Relaxed structures: amorphous Hf51Al37Ta12 oxide

A learned potential made each cell by melting and quenching, and DFT then relaxed it at 0 K.

A cell of the glass, with its volume free (Al12Hf18O64Ta4), relaxed in r2SCAN+rVV10:
98
Lattice="10.4043 0 0 0 10.4043 0 0 0 10.4043" pbc="T T T"
Al 2.014 1.284 0.126
O 0.715 4.562 0.207
O 9.193 6.389 0.21
O 3.888 4.359 0.441
O 1.219 6.948 0.509
O 9.879 1.911 0.624
O 6.349 4.071 0.635
O 1.209 10.235 0.691
Hf 5.176 8.201 0.757
Al 1.814 8.555 0.931
O 7.035 9.205 1.081
Hf 7.993 2.61 1.302
O 6.174 1.579 1.362
Al 0.023 5.939 1.445
O 6.839 6.446 1.381
O 9.434 9.14 1.391
O 2.277 2.236 1.543
Al 10.151 0.434 1.649
Hf 2.213 4.098 1.578
Al 5.315 5.337 1.551
O 4.192 6.757 1.913
O 4.437 9.718 2.018
O 8.529 0.947 2.558
Hf 7.942 7.768 2.578
O 0.584 4.738 2.714
O 9.926 7.054 2.743
O 2.011 8.302 2.676
Hf 6.275 0.031 2.753
O 8.159 3.751 2.861
O 5.989 8.176 2.989
O 5.397 4.479 3.124
O 0.559 0.452 3.271
O 2.891 4.259 3.533
Hf 3.987 8.307 3.57
Al 0.744 7.743 3.838
O 6.245 1.688 4.113
O 7.744 9.534 4.073
O 7.978 6.839 4.317
Al 1.8 0.068 4.506
Hf 9.336 0.367 4.51
O 2.969 1.35 4.57
Hf 7.359 3.329 4.577
Hf 1.144 4.541 4.686
Ta 4.418 4.767 4.706
O 5.234 9.802 4.669
O 4.193 6.667 4.822
O 1.33 6.482 4.931
O 10.277 8.84 4.891
O 2.623 8.98 4.974
O 8.867 2.155 5.26
Hf 4.652 1.229 5.516
O 9.153 4.719 5.548
O 6.443 5.025 5.49
Al 6.847 9.486 5.661
O 4.984 3.238 5.843
O 0.671 0.459 5.902
O 2.806 4.723 5.907
Ta 8.042 6.294 6.042
O 0.793 3.14 6.143
O 6.71 7.891 6.373
O 8.561 10.089 6.512
Hf 2.865 6.704 6.559
O 6.266 0.453 6.733
Al 9.519 3.467 6.808
O 9.281 7.291 6.936
O 7.418 3.102 7.004
Hf 0.048 9.046 7.02
O 3.546 1.053 7.248
Al 5.953 4.264 7.189
Hf 1.599 1.636 7.308
O 4.683 5.77 7.329
O 3.976 8.27 7.326
O 1.28 7.497 7.403
Ta 7.745 1.252 7.771
O 7.128 5.57 7.883
O 9.581 2.057 7.973
Hf 5.735 7.452 8.06
O 10.108 4.594 8.202
O 1.515 10.144 8.17
O 4.983 3.695 8.612
O 2.481 5.712 8.56
Hf 3.564 9.773 8.633
Hf 0.585 6.292 9.006
Al 4.045 5.148 9.101
O 10.142 8.334 9.076
O 8.431 0.003 9.154
O 6.596 1.726 9.153
O 1.425 2.354 9.207
O 5.42 9.126 9.235
O 7.42 7.592 9.304
Al 10.227 3.226 9.615
O 5.216 6.345 9.821
O 3.684 1.043 9.942
Hf 7.5 5.503 9.978
O 8.565 3.776 10.095
Ta 8.622 8.838 10.064
Hf 5.112 2.465 10.254
O 3.221 8.617 10.281

A cell of the glass, with its volume free (Al14Hf18O67Ta4), relaxed in r2SCAN+rVV10:
103
Lattice="10.7392 0 0 0 10.7392 0 0 0 10.7392" pbc="T T T"
Al 7.444 3.459 0.038
O 5.082 5.532 0.087
O 7.824 5.143 0.313
O 9.001 10.438 0.405
O 4.238 8.344 0.479
O 5.838 0.177 0.565
O 8.829 2.495 0.622
Hf 9.672 6.043 0.74
Al 3.668 6.673 0.65
O 5.932 3.14 0.87
O 10.643 7.866 0.91
Hf 7.243 9.674 1.004
O 7.178 7.632 1.276
Hf 1.564 4.293 1.488
O 0.928 2.284 1.552
O 2.126 6.313 1.6
O 0.513 10.297 1.734
O 3.3 0.14 1.756
O 10.185 4.439 1.959
Al 1.675 0.804 2.197
Al 9.897 2.699 2.173
O 3.504 4.031 2.156
Hf 5.478 4.535 2.231
O 4.733 6.436 2.4
Hf 0.981 7.557 2.803
O 8.16 9.911 2.792
O 9.756 6.596 2.98
Al 9.875 10.276 2.994
O 7.155 5.411 3.114
O 9.898 1.28 3.219
Hf 6.369 7.375 3.161
O 5.701 9.371 3.151
O 2.864 8.329 3.272
O 1.526 3.955 3.63
Hf 3.794 10.057 3.618
O 5.053 3.178 3.712
O 8.964 3.351 3.822
O 0.125 9.043 3.833
O 2.158 0.621 3.94
Al 3.287 3.729 3.918
Ta 8.967 5.243 4.136
O 7.26 1.463 4.187
O 1.442 6.63 4.546
O 7.624 8.12 4.616
Hf 7.117 10.079 4.695
Al 5.712 2.074 4.82
O 5.038 0.442 5.009
Hf 3.345 7.147 5.034
O 5.363 7.054 4.996
O 9.254 10.447 4.985
Ta 9.003 1.744 5.14
O 3.76 5.037 5.098
Al 0.993 3.753 5.316
O 2.774 2.69 5.416
O 10.448 5.034 5.352
O 3.596 9.162 5.516
Al 10.61 9.371 5.528
O 0.2 2.177 5.585
O 7.953 5.695 5.638
Al 1.716 1.099 5.652
Al 0.843 6.252 6.263
O 10.562 7.807 6.331
O 0.903 10.441 6.328
O 5.391 2.865 6.392
Hf 6.81 7.138 6.395
O 7.697 0.576 6.457
O 8.404 2.966 6.455
Al 3.676 3.891 6.498
O 6.181 9.222 6.592
O 1.787 4.618 6.697
O 2.486 7.121 6.911
Hf 4.424 10.292 6.991
O 2.814 0.93 7.269
O 8.293 8.216 7.309
Hf 6.928 2.24 7.627
O 0.195 6.025 8.003
O 5.76 0.538 8.16
O 3.835 4.169 8.226
O 6.231 6.495 8.197
Ta 9.933 7.697 8.228
Hf 7.539 9.974 8.186
Al 2.601 7.896 8.518
O 3.78 9.229 8.567
O 1.296 2.926 8.697
Hf 1.753 4.921 8.881
O 9.524 9.501 8.903
O 8.113 1.144 8.952
Ta 1.955 1.252 8.98
O 0.925 8.369 8.975
O 6.594 3.438 9.204
O 2.852 6.572 9.649
O 0.121 0.898 9.702
O 8.868 6.877 9.652
O 6.856 8.86 9.749
O 3.617 1.653 9.862
Hf 4.536 3.567 9.996
Hf 6.763 6.757 10.059
Al 9.243 1.189 10.236
O 2.078 10.367 10.197
O 0.404 5.133 10.51
Hf 0.189 9.614 10.524
O 2.713 4.096 10.56
Hf 4.102 10.196 10.679

A cell of the glass, with its volume free (Al13Hf17O66Ta5), relaxed in r2SCAN+rVV10:
101
Lattice="10.4862 0 0 0 10.4862 0 0 0 10.4862" pbc="T T T"
O 6.866 2.424 0.035
O 9.653 2.36 0.028
O 7.131 5.064 0.108
O 0.028 7.55 0.515
O 4.145 7.568 0.529
Al 2.419 8.13 0.514
Hf 5.19 9.383 0.647
Hf 8.614 8.406 0.922
Hf 0.107 5.589 1.152
Al 4.02 5.866 1.242
O 2.152 6.275 1.245
O 3.85 3.884 1.322
O 8.855 4.137 1.534
O 7.142 9.67 1.614
Al 6.501 2.003 1.688
O 8.595 6.538 1.705
O 0.97 3.638 1.794
O 5.09 1.008 1.984
Hf 2.571 2.198 2.003
Ta 9.826 2.468 2.007
Al 7.267 5.174 1.975
O 0.668 1.129 2.194
O 8.172 1.441 2.164
O 5.741 6.167 2.18
O 1.884 8.529 2.287
O 9.771 9.461 2.33
O 4.623 8.999 2.544
O 6.315 3.551 2.589
O 2.746 0.331 3.05
O 0.228 6.34 3.084
O 3.582 5.609 3.162
Al 4.508 0.064 3.42
Al 4.677 4.129 3.38
Ta 0.916 9.917 3.412
Ta 2.157 6.879 3.501
O 7.749 8.039 3.536
Hf 7.957 10.193 3.465
Al 8.974 6.678 3.564
Hf 5.713 7.701 3.595
O 3.405 2.924 3.682
O 7.857 5.288 3.748
O 9.517 2.916 3.922
O 6.093 9.799 4.346
O 7.363 1.431 4.548
O 3.665 7.743 4.556
O 1.126 8.409 4.604
O 9.61 10.119 4.703
Hf 7.547 3.527 4.828
O 1.2 0.932 4.898
O 5.603 4.263 4.923
O 4.476 0.969 4.993
Al 0.028 2.257 5.201
O 1.625 6.024 5.214
O 9.319 6.962 5.276
O 5.917 7.108 5.469
Al 6.1 0.8 5.627
Hf 2.876 1.956 5.638
O 1.291 3.4 5.558
Al 0.447 7.235 5.89
O 8.407 4.655 6.281
O 3.519 3.776 6.442
Hf 7.628 6.655 6.371
O 9.555 1.674 6.503
O 6.412 2.564 6.54
Hf 4.178 7.588 6.577
Al 5.259 3.954 6.717
O 8.035 8.761 6.77
Hf 9.577 10.065 6.759
Ta 1.823 4.726 6.949
O 0.27 8.5 7.123
O 6.144 0.155 7.229
O 3.308 9.199 7.167
O 0.26 6.029 7.335
O 3.027 6.219 7.301
O 2.835 1.359 7.507
O 5.978 5.365 7.458
O 0.236 3.656 7.784
Al 9.311 4.824 7.938
O 5.709 7.85 7.978
O 8.237 6.397 8.278
O 0.512 0.274 8.356
O 8.372 0.597 8.365
Hf 6.627 1.765 8.522
Hf 9.983 1.977 8.547
O 4.981 3.042 8.547
Hf 7.068 9.259 8.526
O 8.265 3.381 8.595
Hf 2.465 10.184 8.608
O 2.313 4.295 8.841
Hf 10.417 7.419 8.955
Hf 6.158 6.22 9.284
O 1.731 8.225 9.335
O 8.97 8.8 9.426
O 5.945 0.104 9.649
O 10.014 5.347 9.707
Ta 3.671 3.547 9.799
O 4.509 5.338 10.014
O 6.712 8.018 10.288
Al 8.191 3.649 10.354
O 2.792 1.991 10.478
O 3.266 9.831 10.471

A cell of the glass, with its volume free (Al12Hf18O64Ta4), relaxed in r2SCAN+rVV10:
98
Lattice="10.6335 0 0 0 10.6335 0 0 0 10.6335" pbc="T T T"
Al 10.329 1.479 0.022
O 3.081 6.479 0.154
O 5.886 5.09 0.477
O 5.052 2.67 0.601
O 7.603 9.999 0.682
Ta 2.642 2.401 0.771
Hf 7.547 6.377 0.834
Hf 1.342 7.37 0.753
Al 3.123 10.137 0.824
O 4.834 9.796 0.901
Hf 10.317 4.464 1.006
O 5.75 7.44 0.979
Hf 9.468 9.469 1.089
O 0.946 3.063 1.463
O 10.31 0.671 1.572
O 2.662 0.791 1.969
O 0.609 5.963 2.077
O 2.873 8.644 2.062
Hf 5.116 3.997 2.218
O 8.701 5.252 2.211
O 8.337 7.843 2.166
O 0.324 8.557 2.334
O 3.266 3.249 2.443
Hf 4.774 7.98 2.691
O 9.333 2.815 2.897
O 4.618 5.807 2.933
O 6.062 9.529 3.094
O 6.722 3.666 3.321
O 8.778 10.224 3.262
Hf 9.891 6.798 3.425
Ta 9.895 1.098 3.518
Al 7.652 8.84 3.692
Al 8.453 4.108 3.759
O 1.023 0.408 3.928
Hf 2.782 1.704 3.862
Hf 1.837 9.01 3.851
O 4.872 2.022 3.976
O 6.156 7.312 4.231
O 3.461 7.753 4.292
O 3.521 10.389 4.341
Hf 5.543 0.178 4.564
O 9.698 5.172 4.649
O 0.782 7.398 4.593
O 1.911 3.272 4.708
O 8.644 7.709 4.73
Al 6.241 3.137 5.066
Hf 4.438 6.219 5.127
O 9.662 1.708 5.263
O 7.181 9.648 5.344
O 7.759 4.023 5.472
O 4.849 4.194 5.524
O 6.587 1.541 5.814
O 1.936 9.149 5.94
Hf 7.076 7.608 6.146
O 2.958 1.473 6.203
O 2.664 5.722 6.211
Hf 2.995 3.633 6.253
Al 3.241 10.3 6.271
Al 9.096 4.956 6.378
O 5.003 10.114 6.393
Hf 1.182 7.326 6.585
O 5.287 7.014 6.662
Al 9.831 1.958 6.953
Hf 6.936 -0.001 7.192
O 8.028 6.162 7.215
O 10.448 6.058 7.341
O 8.773 0.697 7.628
O 0.58 1.018 7.611
O 9.407 3.568 7.577
O 7.791 8.755 7.694
O 10.457 8.639 7.751
O 1.897 3.628 7.92
O 2.967 10.168 8.042
O 4.283 2.622 8.155
Al 10.17 10.318 8.199
O 2.294 7.274 8.317
Hf 2.48 1.479 8.438
Hf 9.115 7.31 8.617
O 4.541 5.345 8.924
O 6.915 3.424 8.955
Hf 2.332 5.306 9.019
Al 3.113 8.691 8.962
O 6.105 10.625 9.01
Al 8.581 3.831 9.149
O 4.75 8.13 9.368
Ta 5.159 3.57 9.529
O 7.496 7.687 9.938
O 9.94 10.527 9.919
O 1.226 1.927 9.984
O 8.737 5.412 10.025
O 3.346 0.926 10.234
O 0.764 5.484 10.221
O 3.114 3.853 10.266
Al 4.773 6.55 10.284
Ta 6.177 9.319 10.326
O 9.369 2.928 10.431
O 2.135 9.104 10.382
O 10.134 7.863 10.51

A cell of the glass, with its volume free (Al14Hf18O67Ta4), relaxed in r2SCAN+rVV10:
103
Lattice="10.7319 0 0 0 10.7319 0 0 0 10.7319" pbc="T T T"
O 6.846 6.762 0.149
Al 3.686 10.282 0.115
O 2.074 0.186 0.21
O 0.474 6.807 0.293
O 4.898 0.817 0.523
Hf 7.039 0.781 0.749
O 2.043 4.047 0.737
O 5.127 3.652 0.811
O 3.776 6.878 0.807
Ta 3.698 4.943 0.887
O 8.275 2.421 1.08
Hf 5.555 8.031 1.157
O 9.166 8.112 1.315
O 0.091 1.114 1.353
O 8.569 10.443 1.355
Hf 8.407 5.958 1.651
O 3.717 9.454 1.724
Al 0.112 7.522 1.851
O 1.246 8.881 1.912
O 6.263 9.8 1.973
O 9.859 4.361 2.102
Al 1.199 10.68 2.063
Hf 9.719 2.346 2.489
O 7.142 4.786 2.473
O 1.619 6.399 2.549
Al 7.981 9.166 2.49
O 7.162 7.513 2.621
Ta 2.884 7.84 2.598
Hf 4.603 0.61 2.675
O 3.965 5.058 2.691
O 6.42 1.557 2.871
O 2.505 0.744 2.987
O 4.747 7.601 3.056
O 4.03 2.517 3.244
O 9.916 6.649 3.178
Hf 5.529 3.982 3.319
O 0.725 2.894 3.412
Hf 0.516 4.977 3.6
O 0.445 10.506 3.789
Al 2.404 2.551 3.965
Al 6.225 7.207 4.14
O 8.344 9.694 4.065
O 8.773 1.851 4.243
O 2.311 8.36 4.313
O 4.377 10.389 4.397
O 2.311 4.296 4.547
Al 7.017 1.607 4.652
O 5.547 5.633 4.666
Hf 2.36 10.482 4.895
O 5.971 3.03 5.017
O 9.651 4.682 4.963
O 7.771 6.868 5.09
Hf 9.772 10.348 5.185
O 2.364 1.645 5.576
O 0.881 6.2 5.603
O 5.58 8.076 5.579
O 6.423 0.313 5.701
Ta 9.432 6.564 5.684
O 10.108 8.334 5.868
Al 5.118 9.755 5.962
O 10.425 1.348 6.164
Hf 9.491 3.073 6.206
O 0.947 9.977 6.339
Hf 1.798 7.993 6.363
O 3.342 9.421 6.437
O 7.594 2.333 6.545
Hf 2.301 4.733 6.47
Hf 5.183 6.285 6.574
O 0.748 3.46 6.73
O 4.261 4.325 6.672
Al 5.873 3.421 6.768
O 3.189 6.618 6.847
Al 1.267 1.727 7.071
O 6.62 4.996 7.295
O 8.754 10.376 7.253
O 9.152 6.172 7.521
Hf 7.069 0.758 7.698
O 5.65 10.035 7.74
O 9.189 3.545 8.102
Hf 10.43 9.676 8.123
O 5.564 2.382 8.226
O 0.921 7.995 8.201
O 2.479 2.519 8.302
O 6.064 7.3 8.278
O 0.814 0.633 8.456
O 1.298 5.207 8.589
Hf 7.468 5.965 8.932
Al 5.909 8.899 9.004
O 9.176 8.078 9.236
Hf 10.585 6.587 9.264
Ta 1.81 3.691 9.542
O 7.689 1.458 9.585
O 3.794 4.375 9.601
Al 5.322 3.391 9.699
O 6.91 4.184 9.737
Hf 8.76 3.23 9.944
O 0.196 2.689 10.022
O 10.147 10.24 10.044
O 4.601 8.957 10.147
O 7.143 9.603 10.098
Al 0.556 0.862 10.271
O 9.067 5.362 10.273
Al 8.841 9.217 10.633

A cell of the glass, with its volume free (Al12Hf18O64Ta4), relaxed in r2SCAN+rVV10:
98
Lattice="10.5611 0 0 0 10.5611 0 0 0 10.5611" pbc="T T T"
Al 5.918 3.84 0.019
Hf 2.468 9.272 0.089
O 3.726 0.673 0.231
O 9.913 5.773 0.224
Hf 5.552 7.099 0.162
O 7.612 7.321 0.15
O 7.027 2.437 0.323
O 4.508 8.873 0.635
O 0.723 2.146 1
Hf 2.96 2.36 1.013
O 6.392 5.293 1.013
O 2.199 4.337 1.08
O 4.686 3.36 1.211
Al 8.21 5.865 1.204
Hf 0.19 4.143 1.328
O 3.827 6.599 1.338
O 8.592 9.717 1.253
Hf 10.21 0.334 1.461
Hf 7.093 0.683 1.677
O 8.752 4.204 1.742
O 2.419 9.213 2.145
O 8.805 1.592 2.193
Al 2.717 5.58 2.299
O 5.988 7.737 2.373
Ta 4.165 8.302 2.542
O 0.973 5.895 2.597
O 8.691 6.686 2.762
O 5.771 1.663 2.861
O 2.828 1.791 3.026
Hf 5.459 3.761 3.126
O 0.408 10.423 3.163
Al 8.836 2.993 3.255
O 6.78 10.012 3.268
O 10.495 3.683 3.411
O 3.453 4.418 3.45
O 4.245 9.848 3.714
Hf 2.235 0.044 3.847
O 3.415 7.071 3.757
Hf 7.47 8.122 3.793
O 7.368 3.669 3.89
Hf 10.259 5.803 4.141
Al 5.54 0.447 4.174
O 5.802 5.49 4.268
O 9.161 1.93 4.856
O 4.929 2.929 4.857
Hf 2.917 3.071 4.926
Al 4.597 6.579 4.983
O 1.315 1.712 5.144
O 8.515 9.374 5.059
O 8.593 6.834 5.16
O 6.027 7.763 5.21
Al 10.503 3.037 5.545
O 1.342 4.313 5.541
O 9.359 4.459 5.541
Hf 7.416 5.03 5.471
O 0.704 6.92 5.518
O 6.503 0.781 5.625
O 3.973 0.863 5.641
O 1.96 9.846 5.766
Hf 8.456 0.629 6.133
O 3.593 5.907 6.203
Hf 9.574 8.12 6.433
Al 0.858 0.614 6.498
Al 1.861 5.781 6.476
O 4.329 8.62 6.694
Hf 5.366 2.131 6.765
O 6.352 3.879 6.76
O 10.099 10.067 6.817
O 3.451 3.094 6.958
Ta 3.427 10.166 7.127
O 10.405 2.045 7.189
O 7.028 6.139 7.161
Hf 6.082 7.859 7.426
O 10.086 6.67 7.738
O 7.962 8.752 7.675
O 7.564 1.74 7.761
O 1.868 0.609 7.932
O 4.887 0.649 8.111
Al 6.083 4.959 8.168
O 1.853 5.307 8.224
Al 3.066 3.963 8.478
O 5.278 6.421 8.848
O 3.464 9.407 8.942
O 4.806 3.927 9.079
Hf 0.654 1.666 9.255
O 7.287 4.259 9.28
O 6 8.728 9.252
Ta 8.237 2.53 9.377
O 2.29 2.775 9.546
Ta 0.259 6.752 9.45
O 9.943 3.323 9.638
O 9.924 8.356 9.705
Al 4.949 10.271 9.75
O 9.191 0.849 9.825
Hf 8.031 9.131 9.867
O 1.854 7.475 10.094
O 6.567 0.037 10.45
O 0.951 10.505 10.446
